Relaxed structures from a DFT study of atomic Si adsorbed on Ni(111)

They can include metastable forms and reference structures, such as a clean host or a free molecule. Learned potentials proposed many of the starting structures, and made any amorphous part.

A slab (Ni64Si, net moment 38 μB), relaxed in rev-vdW-DF2 with the first 32 atoms held:
65
Lattice="9.8909 0 0 -4.9455 8.5658 0 0 0 20" pbc="T T F"
Ni 0 0 6
Ni 2.473 0 6
Ni 4.946 0 6
Ni 7.418 0 6
Ni -1.236 2.141 6
Ni 1.236 2.141 6
Ni 3.709 2.141 6
Ni 6.182 2.141 6
Ni -2.473 4.283 6
Ni 0 4.283 6
Ni 2.473 4.283 6
Ni 4.946 4.283 6
Ni -3.709 6.424 6
Ni -1.236 6.424 6
Ni 1.236 6.424 6
Ni 3.709 6.424 6
Ni 0 1.428 8.019
Ni 2.473 1.428 8.019
Ni 4.946 1.428 8.019
Ni 7.418 1.428 8.019
Ni -1.236 3.569 8.019
Ni 1.236 3.569 8.019
Ni 3.709 3.569 8.019
Ni 6.182 3.569 8.019
Ni -2.473 5.71 8.019
Ni 0 5.71 8.019
Ni 2.473 5.71 8.019
Ni 4.946 5.71 8.019
Ni -3.709 7.852 8.019
Ni -1.236 7.852 8.019
Ni 1.236 7.852 8.019
Ni 3.709 7.852 8.019
Ni 1.241 0.711 10.024
Ni 3.712 0.716 10.03
Ni 6.187 0.711 10.031
Ni 8.661 0.717 10.03
Ni 0 2.848 10.03
Ni 2.482 2.848 10.03
Ni 4.949 2.852 10.034
Ni 7.424 2.852 10.034
Ni -1.231 4.994 10.031
Ni 1.242 4.99 10.031
Ni 3.714 4.994 10.031
Ni 6.187 4.995 10.034
Ni -2.473 7.134 10.03
Ni 0.002 7.137 10.031
Ni 2.481 7.137 10.031
Ni 4.957 7.134 10.03
Ni -1.234 2.14 12.041
Ni 3.72 2.14 12.04
Ni 6.188 2.139 12.028
Ni -2.467 4.279 12.028
Ni 0.003 4.288 12.031
Ni 2.484 4.288 12.031
Ni 4.952 4.279 12.028
Ni -3.702 6.416 12.04
Ni -1.223 6.414 12.031
Ni 1.243 6.421 12.027
Ni 3.711 6.413 12.031
Ni 0.016 8.56 12.031
Ni 2.47 8.561 12.031
Ni 1.244 2.189 12.055
Ni -2.423 8.537 12.055
Ni 4.908 8.536 12.055
Si 1.24 0.712 13.701

A slab (Ni64Si, net moment 38.2 μB), relaxed in rev-vdW-DF2 with the first 32 atoms held:
65
Lattice="9.8909 0 0 -4.9455 8.5658 0 0 0 20" pbc="T T F"
Ni 0 0 6
Ni 2.473 0 6
Ni 4.946 0 6
Ni 7.418 0 6
Ni -1.236 2.141 6
Ni 1.236 2.141 6
Ni 3.709 2.141 6
Ni 6.182 2.141 6
Ni -2.473 4.283 6
Ni 0 4.283 6
Ni 2.473 4.283 6
Ni 4.946 4.283 6
Ni -3.709 6.424 6
Ni -1.236 6.424 6
Ni 1.236 6.424 6
Ni 3.709 6.424 6
Ni 0 1.428 8.019
Ni 2.473 1.428 8.019
Ni 4.946 1.428 8.019
Ni 7.418 1.428 8.019
Ni -1.236 3.569 8.019
Ni 1.236 3.569 8.019
Ni 3.709 3.569 8.019
Ni 6.182 3.569 8.019
Ni -2.473 5.71 8.019
Ni 0 5.71 8.019
Ni 2.473 5.71 8.019
Ni 4.946 5.71 8.019
Ni -3.709 7.852 8.019
Ni -1.236 7.852 8.019
Ni 1.236 7.852 8.019
Ni 3.709 7.852 8.019
Ni 1.236 0.711 10.037
Ni 3.71 0.715 10.031
Ni 6.184 0.715 10.031
Ni 8.659 0.711 10.037
Ni 4.948 2.849 10.02
Ni 0.002 2.857 10.032
Ni 2.478 2.86 10.037
Ni 7.418 2.86 10.037
Ni -1.239 4.998 10.037
Ni 1.243 4.998 10.037
Ni 3.714 5 10.036
Ni 6.181 4.999 10.037
Ni -2.465 7.143 10.02
Ni 0.002 7.138 10.031
Ni 2.469 7.143 10.02
Ni 4.947 7.137 10.036
Ni 0.002 0.013 12.049
Ni 2.479 0.002 12.028
Ni 4.948 0.001 12.029
Ni 7.417 0.003 12.028
Ni -1.233 2.143 12.03
Ni 1.238 2.143 12.031
Ni 3.713 2.139 12.028
Ni 6.183 2.139 12.028
Ni -2.46 4.278 12.05
Ni 0.002 4.284 12.031
Ni 2.465 4.278 12.048
Ni -1.232 6.428 12.028
Ni 1.236 6.429 12.028
Ni 4.947 4.255 12.065
Ni -3.681 6.441 12.064
Ni 3.687 6.44 12.066
Si 4.953 5.712 13.736
